Relaxed surfaces of Pb2GeTe2Se2 (P21/m)

Miller indices refer to the conventional cell with roughly a = 7.2 Å, b = 6.9 Å, c = 8.9 Å, beta = 108.4°. A slab's termination, or an adsorbate's site, needn't be the most stable one. Unless it was free, the lattice is the bulk crystal's, which may come from another functional.

A (10-1) slab (4 Ge, 8 Pb, 8 Se and 8 Te atoms), relaxed in r2SCAN+rVV10 with the first 14 atoms held:
28
Lattice="6.9045 0 0 0 9.5334 0 0 0 24.7364" pbc="T T F"
Ge 1.726 5.372 9.736
Pb 1.726 1.765 10.155
Te 1.726 7.839 10.472
Se 3.515 4.222 10.749
Se 6.842 4.222 10.749
Pb 5.178 7.097 11.145
Te 5.178 0.728 11.193
Te 1.726 1.079 13.543
Pb 1.726 4.244 13.592
Se 0.063 7.119 13.987
Se 3.389 7.119 13.987
Te 5.178 3.502 14.264
Pb 5.178 0.043 14.582
Ge 5.178 5.969 15.001
Te 1.726 5.053 7.208
Pb 1.726 8.204 7.461
Se 0.086 1.54 7.708
Se 3.367 1.54 7.708
Te 5.178 7.459 7.895
Pb 5.178 3.943 8.255
Ge 5.178 0.391 8.657
Ge 1.726 1.417 16.08
Pb 1.726 7.398 16.482
Te 1.726 3.882 16.841
Se 3.538 0.268 17.029
Se 6.819 0.268 17.029
Pb 5.178 3.137 17.275
Te 5.178 6.288 17.528
